Relaxed crystal structures

CuFe2O4 (Imma), relaxed in r2SCAN+U:
{"group": "Imma", "cell": {"a": 5.824, "b": 5.766, "c": 8.848}, "sites": [["Fe", "4e", 0, 0.25, 0.3902], ["Cu", "4a", 0, 0, 0], ["Fe", "4d", 0.25, 0.25, 0.75], ["O", "8h", 0, 0.9868, 0.2666], ["O", "8i", 0.2702, 0.25, 0.5166]]}
